Relaxed crystal structures

KPtIO6 (P312), relaxed in r2SCAN:
{"group": "P312", "cell": {"a": 5.184, "c": 6.019}, "sites": [["K", "1a", 0, 0, 0], ["Pt", "1d", "1/3", "2/3", 0.5], ["I", "1f", "2/3", "1/3", 0.5], ["O", "6l", 0.3753, 0.0146, 0.6773]]}

KIF6 (R3), relaxed in r2SCAN:
{"group": "R3", "cell": {"a": 7.026, "c": 9.284}, "sites": [["K", "3a", 0, 0, 0.53], ["I", "3a", 0, 0, -0.036], ["F", "9b", 0.2398, 0.3076, 0.022], ["F", "9b", -0.1794, -0.2204, -0.1728]]}

KIF6 (R-3), relaxed in r2SCAN:
{"group": "R-3", "cell": {"a": 7.553, "c": 7.586}, "sites": [["K", "3b", 0, 0, 0.5], ["I", "3a", 0, 0, 0], ["F", "18f", 0.1733, 0.2335, 0.1602]]}

KIOF4 (Cm), relaxed in r2SCAN:
{"group": "Cm", "cell": {"a": 6.174, "b": 7.369, "c": 5.429, "beta": 99.22}, "sites": [["K", "2a", 0.5, 0, 0.5], ["I", "2a", 0.0324, 0, -0.0014], ["O", "2a", 0.298, 0, -0.071], ["F", "4b", 0.1296, 0.1955, 0.2506], ["F", "4b", -0.0672, 0.1757, -0.2689]]}

KIOF4 (P1), relaxed in r2SCAN:
{"group": "P1", "cell": {"a": 4.609, "b": 5.248, "c": 5.644, "alpha": 89.86, "beta": 89.67, "gamma": 78.3}, "sites": [["K", "1a", 0, 0, 0], ["I", "1a", 0.3313, 0.3361, 0.5213], ["O", "1a", 0.0058, 0.2146, 0.4963], ["F", "1a", 0.1506, 0.6424, 0.3329], ["F", "1a", 0.1673, 0.515, 0.8181], ["F", "1a", 0.4757, 0.1477, 0.2236], ["F", "1a", 0.4986, 0.0254, 0.7217]]}

KIF5(HF2) (Amm2), relaxed in r2SCAN:
{"group": "Amm2", "cell": {"a": 5.536, "b": 5.543, "c": 9.572}, "sites": [["K", "2b", 0.5, 0, 0.315], ["I", "2a", 0, 0, -0.0037], ["H", "2b", 0.5, 0, 0.7964], ["F", "2a", 0, 0, 0.194], ["F", "4c", 0.2955, 0, 0.7958], ["F", "8f", 0.2394, 0.2428, 0.0355]]}

KH4IF4 (Amm2), relaxed in r2SCAN:
{"group": "Amm2", "cell": {"a": 8.169, "b": 6.813, "c": 6.28}, "sites": [["K", "2a", 0, 0, 0], ["I", "2b", 0.5, 0, 0.4699], ["F", "8f", 0.1813, 0.2343, 0.2714], ["H", "8f", 0.282, 0.1829, 0.3251]]}

KIOF4 (P1), relaxed in r2SCAN:
{"group": "P1", "cell": {"a": 6.138, "b": 7.614, "c": 4.939, "alpha": 59.39, "beta": 67.15, "gamma": 113.03}, "sites": [["K", "1a", 0.228, -0.272, 0.544], ["I", "1a", 0.2089, 0.2068, -0.4232], ["O", "1a", -0.1739, -0.1307, 0.8701], ["F", "1a", 0.286, -0.0291, -0.1337], ["F", "1a", -0.0896, 0.1386, 0.0655], ["F", "1a", -0.4978, 0.3077, 0.0418], ["F", "1a", 0.1533, -0.5619, 0.2472]]}

KIOF4 (P4/n), relaxed in r2SCAN:
{"group": "P4/n", "origin": 1, "cell": {"a": 5.708, "c": 7.12}, "sites": [["K", "2a", 0, 0, 0], ["I", "2c", 0, 0.5, 0.3348], ["O", "2c", 0, 0.5, 0.0857], ["F", "8g", 0.2949, 0.6805, 0.3157]]}

KIOF4 (P21/m), relaxed in r2SCAN:
{"group": "P2_1/m", "cell": {"a": 4.64, "b": 10.491, "c": 5.781, "beta": 98.71}, "sites": [["K", "2a", 0, 0, 0], ["I", "2e", 0.3381, 0.25, 0.6276], ["O", "2e", 0.0129, 0.25, 0.7477], ["F", "4f", 0.176, 0.1184, 0.4005], ["F", "4f", 0.4812, 0.1124, 0.8551]]}

KIOF4 (Pm), relaxed in r2SCAN:
{"group": "Pm", "cell": {"a": 4.628, "b": 5.802, "c": 5.197, "beta": 102.91}, "sites": [["K", "1a", 0, 0, 0], ["I", "1b", 0.3203, 0.5, 0.6819], ["O", "1b", 0.0113, 0.5, 0.8247], ["F", "2c", 0.1301, 0.2548, 0.4377], ["F", "2c", 0.4925, 0.25, 0.934]]}
